Relaxed structures: amorphous Fe77B18Ni5

A learned potential made each cell by melting and quenching, and DFT then relaxed it at 0 K.

A cell of the glass, with its volume free (18 B, 77 Fe and 5 Ni atoms), relaxed in r2SCAN:
100
Lattice="10.2247 0 0 0 10.2247 0 0 0 10.2247" pbc="T T T"
Fe 7.332 9.069 0.056
Fe 5.588 6.739 0.16
Fe 1.589 7.946 0.343
Fe 3.244 5.947 0.421
B 10.042 6.956 0.428
Fe 10.083 9.548 0.444
B 2.106 9.964 0.434
B 5.355 9.703 0.526
Fe 4.835 4.125 0.6
Ni 8.354 0.968 0.656
Fe 3.814 8.429 0.78
Fe 8.061 7.071 0.898
Ni 6.739 2.703 0.981
Fe 2.521 3.141 0.96
Fe 9.185 3.316 1.099
Fe 1.025 5.304 1.073
Fe 3.889 1.017 1.203
Fe 0.708 1.424 1.537
Fe 6.261 0.467 2.089
Fe 6.671 5.192 2.109
Fe 6.283 8.22 2.264
B 7.931 1.709 2.399
Fe 2.501 7.267 2.448
Fe 0.066 7.815 2.412
Fe 1.74 9.643 2.441
Fe 9.18 5.578 2.458
Fe 4.697 6.444 2.47
Fe 3.067 4.705 2.591
Fe 8.612 9.739 2.625
Fe 5.356 3.108 2.893
Fe 4.157 9.34 2.902
Fe 0.716 3.493 2.98
B 8.261 7.595 2.958
Fe 8.069 3.566 3.228
Fe 2.98 2.305 3.281
B 4.743 1.122 3.407
B 1.255 1.253 3.648
Ni 1.068 5.836 3.572
Fe 9.488 1.763 3.781
Fe 6.977 6.423 4.139
Fe 6.931 1.421 4.243
B 3.099 6.177 4.162
Fe 4.688 4.834 4.523
Fe 7.427 8.861 4.506
Fe 0.295 9.809 4.456
Fe 4.633 7.588 4.584
Fe 9.516 7.147 4.681
Fe 1.929 8.018 4.69
Fe 2.884 0.296 4.803
B 8.577 0.308 4.925
Fe 2.282 4.305 4.942
Fe 5.331 9.966 4.877
Fe 6.888 3.855 5.134
Fe 9.692 4.447 5.052
Fe 4.642 2.28 5.244
B 1.058 6.082 5.534
Fe 1.116 2.315 5.562
B 8.017 5.586 5.696
Fe 8.495 2.192 6.056
Fe 5.978 5.953 6.333
B 1.372 9.721 6.276
B 5.326 4.057 6.4
Fe 3.392 6.286 6.412
Fe 7.919 7.541 6.438
Fe 5.728 8.297 6.603
Fe 9.484 9.331 6.573
Fe 7.236 0.14 6.702
Fe 3.329 8.903 6.743
Fe 3.466 3.426 6.899
Fe 1.181 7.582 6.923
Fe 9.58 6.039 7.034
Fe 4.853 0.559 7.137
Fe 1.454 4.852 7.116
Fe 2.579 1.059 7.189
Fe 6.226 2.438 7.271
Ni 9.832 3.569 7.367
Fe 7.564 4.448 7.521
Fe 0.196 1.309 7.723
B 1.684 2.848 7.838
B 5.1 6.849 8.001
B 7.491 8.765 8.063
Fe 5.103 4.836 8.415
Fe 1.282 9.372 8.495
Fe 7.146 6.798 8.601
Fe 8.709 0.088 8.692
Fe 3.303 7.439 8.714
Fe 9.38 7.919 8.839
Fe 5.443 8.768 8.83
Fe 8.243 2.547 8.912
Fe 1.175 6.304 8.993
Fe 4.182 2.347 9.054
Ni 2.723 4.319 9.091
Fe 3.642 10.099 9.203
B 6.166 3.17 9.259
Fe 9.274 5.331 9.441
Fe 6.145 0.983 9.49
Fe 0.513 3.444 9.535
Fe 1.812 1.451 9.569
B 9.929 1.528 9.846
Fe 7.15 4.778 10.07

A cell of the glass, with its volume free (18 B, 77 Fe and 5 Ni atoms), relaxed in r2SCAN:
100
Lattice="10.2174 0 0 0 10.2174 0 0 0 10.2174" pbc="T T T"
Fe 4.834 0.618 0.014
Fe 0.301 4.956 0.192
Fe 0.862 8.991 0.235
B 9.981 6.999 0.324
Fe 4.592 6.915 0.362
Fe 1.105 2.674 0.697
Fe 7.509 4.536 0.725
Fe 7.163 7.137 0.67
Fe 4.998 4.528 0.782
B 5.149 8.817 0.898
Fe 2.599 4.68 1.201
Fe 7.096 9.851 1.171
B 7.851 1.979 1.255
Fe 2.233 0.614 1.448
Fe 9.68 0.761 1.826
B 6.099 1.528 1.751
Fe 4.135 2.278 1.825
Fe 9.073 8.277 1.785
Fe 3.079 8.605 1.893
Fe 9.102 5.737 2.04
Fe 1.121 6.788 2.053
Fe 9.323 3.227 2.254
B 0.792 4.615 2.288
Fe 3.763 6.434 2.423
Fe 4.875 10.207 2.413
Fe 6.738 3.339 2.641
Fe 6.343 5.707 2.643
Fe 6.023 8.048 2.675
Fe 1.896 2.852 2.816
Fe 0.837 9.201 2.902
Fe 4.299 4.196 3.138
Fe 7.595 0.953 3.169
B 7.928 7.074 3.166
B 4.166 8.451 3.688
Fe 2.25 5.198 3.949
Fe 2.971 0.17 4.006
Fe 5.239 1.973 3.997
Fe 8.618 9.134 3.972
Fe 0.554 1.251 4.08
Fe 2.327 7.61 4.076
Fe 9.889 7.011 4.186
Fe 0.146 4.293 4.353
B 5.93 4.469 4.368
Fe 7.964 5.039 4.425
Fe 4.827 6.432 4.517
Fe 5.671 9.544 4.542
Fe 8.636 2.518 4.635
Fe 2.501 2.554 4.979
Fe 7.234 7.292 5.116
Fe 0.989 9.073 5.359
Fe 4.261 3.928 5.521
Fe 7.046 0.884 5.628
Fe 3.606 8.694 5.843
B 7.683 9.176 5.814
Fe 9.461 0.422 5.905
Fe 6.595 3.122 5.884
B 1.931 4.412 5.909
Fe 4.451 1.292 6.119
Fe 1.222 6.583 6.091
B 8.563 3.853 6.235
Fe 0.368 2.883 6.3
Fe 6.142 5.374 6.39
B 5.328 7.236 6.363
Fe 1.96 0.74 6.542
Fe 3.49 5.898 6.478
Fe 9.034 5.793 6.614
Fe 9.354 8.161 6.624
Fe 5.864 9.124 6.786
Fe 8.522 2.046 7.396
Fe 2.705 3.084 7.48
Fe 7.907 9.873 7.735
Fe 1.064 4.913 7.816
Fe 7.239 7.235 7.769
Fe 2.035 8.65 7.782
Fe 6.168 1.343 7.904
Fe 5.02 3.558 7.898
B 9.417 3.995 7.89
Fe 4.061 9.959 7.895
B 2.264 6.604 8.019
Fe 7.328 4.003 8.123
Fe 4.294 7.398 8.144
Fe 0.133 10.075 8.196
B 4.129 1.709 8.338
Ni 0.294 7.168 8.526
Fe 0.599 2.435 8.622
Ni 3.455 5.166 8.956
Ni 2.343 0.798 9.136
Fe 5.978 5.665 9.1
Fe 8.652 5.811 9.197
Fe 5.968 8.816 9.21
B 1.891 3.968 9.431
B 6.89 0.358 9.484
Fe 8.682 8.513 9.518
Fe 8.813 0.836 9.825
Ni 8.879 3.134 9.792
Fe 3.481 2.809 9.904
Ni 3.387 8.939 9.879
Fe 6.293 2.558 10.091
Fe 2.138 6.858 10.1
B 0.614 0.827 10.17

A cell of the glass, with its volume free (18 B, 77 Fe and 5 Ni atoms), relaxed in r2SCAN:
100
Lattice="10.2166 0 0 0 10.2166 0 0 0 10.2166" pbc="T T T"
Fe 6.729 9.579 0.106
B 0.151 5.06 0.18
B 0.295 6.799 0.191
Fe 2.71 9.462 0.19
Ni 2.39 6.872 0.277
B 5.818 1.555 0.383
Fe 4.791 7.712 0.438
Fe 8.567 5.991 0.628
Fe 0.14 2.113 0.709
Fe 4.468 3.473 0.687
Fe 6.137 5.517 0.745
Fe 1.871 3.976 0.799
Ni 2.744 1.73 0.965
Fe 6.777 3.287 1.239
B 1.095 0.399 1.309
Fe 0.892 8.505 1.29
Fe 4.725 10.13 1.284
Fe 9.081 10.078 1.374
B 8.507 2.259 1.587
Fe 3.767 5.624 1.606
Fe 7.05 7.786 1.654
Fe 6.922 0.903 2.136
Fe 9.624 4.004 2.141
Fe 1.197 5.902 2.164
Fe 3.213 7.937 2.345
B 5.279 6.821 2.398
Fe 9.34 7.465 2.496
Fe 4.901 2.091 2.558
Ni 7.732 5.436 2.731
Fe 2.814 0.124 2.786
Fe 1.337 2.137 2.856
Fe 3.232 3.816 3.054
Fe 5.567 4.647 3.087
Fe 5.302 8.767 3.249
Fe 9.312 1.431 3.267
Fe 0.43 9.69 3.307
B 1.056 4.193 3.362
Fe 7.92 9.311 3.367
Fe 7.532 3.026 3.499
Fe 1.363 7.577 3.908
Fe 4.055 6.35 4.117
B 7.532 0.911 4.19
Fe 6.74 6.979 4.211
Fe 9.737 5.688 4.26
Fe 5.452 0.617 4.411
B 1.9 3.228 4.585
Fe 3.505 1.958 4.775
Fe 5.586 3.127 4.927
Fe 9.971 3.176 4.854
Fe 1.918 5.341 4.861
Fe 9.184 8.003 4.913
Fe 2.891 9.338 4.949
Fe 1.316 1.089 5.039
B 3.672 4.181 5.195
B 0.717 9.111 5.257
Fe 9.283 0.223 5.406
Fe 7.807 4.825 5.487
B 2.81 7.244 5.471
Fe 7.112 9.446 5.598
Fe 4.989 8.149 5.743
Fe 7.768 2.098 5.773
Fe 5.499 5.419 5.937
B 9.19 6.42 6.293
Fe 0.893 7.266 6.417
Fe 2.071 3.292 6.634
Fe 0.213 4.807 6.612
Fe 7.274 7.057 6.678
B 6.536 3.545 6.784
Fe 3.29 5.714 6.846
Fe 5.697 1.209 6.874
Fe 3.116 0.974 6.951
Fe 0.066 1.971 7.014
Fe 4.471 3.379 7.051
Fe 0.96 9.93 7.085
Fe 2.916 8.367 7.236
Ni 9.116 8.539 7.375
Fe 8.501 3.476 7.613
Fe 8.359 0.688 7.752
Ni 5.095 7.117 7.857
Fe 6.752 9.129 7.86
Fe 6.759 5.115 8.191
Fe 9.319 6.134 8.464
B 2.47 9.992 8.506
Fe 1.666 5.721 8.61
Fe 4.584 9.323 8.706
Fe 0.514 3.742 8.826
Fe 1.057 8.104 8.834
B 6.246 0.73 8.858
Fe 6.166 2.914 8.925
Fe 3.079 3.481 8.888
B 3.353 7.354 8.875
Fe 1.654 1.632 8.983
B 9.598 2.049 8.978
Fe 4.186 1.311 9.239
Fe 4.319 5.434 9.302
Fe 6.898 7.233 9.327
Fe 0.038 10.208 9.419
Fe 7.917 1.432 10.002
Fe 8.62 3.763 10.021
Fe 8.994 8.272 9.982

A cell of the glass, with its volume free (18 B, 77 Fe and 5 Ni atoms), relaxed in r2SCAN:
100
Lattice="10.2437 0 0 0 10.2437 0 0 0 10.2437" pbc="T T T"
Fe 3.837 2.156 0.203
B 2.619 0.421 0.297
Fe 7.583 1.879 0.404
Fe 5.818 3.453 0.44
Fe 9.152 0.243 0.564
B 5.681 1.158 0.676
B 4.737 5.465 0.944
Fe 5.799 7.696 0.87
B 2.207 3.523 1.063
B 7.48 6.264 1.146
Fe 0.967 9.664 1.121
Fe 8.788 8.015 1.222
Fe 10.211 2.886 1.4
Fe 8.057 4.132 1.412
Fe 2.417 5.855 1.749
Fe 3.105 8.619 1.727
Fe 1.915 1.58 1.977
Ni 10.09 5.684 1.974
Fe 6.843 10.068 2.019
Fe 4.133 0.592 2.063
Fe 3.976 3.858 2.09
Fe 0.888 7.801 2.527
Fe 5.948 2.323 2.617
Fe 6.204 5.021 2.563
Fe 4.474 6.641 2.567
Fe 8.554 1.927 2.796
B 8.217 5.752 2.793
Fe 7.005 7.394 2.878
Fe 1.438 3.861 3.019
Fe 9.161 9.652 3.058
Fe 5.148 8.743 3.395
Ni 1.404 9.986 3.527
B 5.431 0.508 3.599
Fe 3.286 2.475 3.872
Fe 9.407 4.302 3.934
Fe 9.261 7.281 3.904
B 5.049 3.784 4.005
Fe 2.982 7.66 4.03
Fe 3.319 5.036 4.102
Fe 1.105 5.984 4.1
Fe 0.757 1.858 4.341
Fe 7.307 0.75 4.489
Fe 3.453 10.104 4.549
Ni 6.993 3.612 4.608
Fe 5.375 6.133 4.847
Fe 7.183 8.556 4.826
Fe 5.166 1.875 5.119
Fe 7.828 5.988 5.117
Fe 0.867 8.215 5.087
B 5.55 9.935 5.14
Ni 8.916 2.162 5.311
Fe 9.589 10.132 5.413
Fe 1.319 4.038 5.733
Fe 2.701 1.986 6.047
Fe 4.301 3.996 6.04
Fe 4.81 8.113 6.029
B 2.747 8.566 6.04
Fe 2.686 6.426 6.051
Fe 10.18 6.054 6.247
Fe 8.668 4.046 6.47
B 6.758 7.246 6.464
Fe 8.822 8.128 6.542
Fe 1.667 10.21 6.501
Fe 4.383 0.17 6.749
Fe 6.716 2.397 6.816
Fe 6.391 5.061 6.881
Fe 6.739 9.585 6.911
Fe 0.402 1.934 7.147
B 4.46 2.162 7.177
B 9.998 9.736 7.376
Fe 1.014 8.058 7.53
Fe 4.33 5.935 7.816
Fe 2.629 3.538 7.93
Fe 8.131 6.252 7.883
Fe 8.369 0.679 8.006
Fe 3.354 8.475 8.066
Fe 10.218 4.302 8.175
Fe 1.949 5.886 8.178
B 5.261 9.558 8.341
Fe 3.009 1.004 8.412
Fe 5.103 3.644 8.418
Fe 5.995 7.653 8.412
B 10.218 6.481 8.471
Fe 5.778 1.346 8.792
Fe 7.642 3.707 8.784
Fe 9.114 8.46 8.967
Fe 0.895 10.17 9.006
Ni 9.565 2.117 9.28
Fe 6.192 5.591 9.684
Fe 1.512 2.302 9.76
Fe 7.016 9.554 9.756
Fe 3.477 4.558 9.917
B 7.501 7.319 9.855
B 2.535 9.02 9.908
Fe 9.034 5.897 10.043
Fe 3.681 7.06 10.044
B 9.357 3.89 10.064
Fe 1.054 4.911 10.175
Fe 1.063 7.455 10.189
Fe 4.552 9.7 10.191
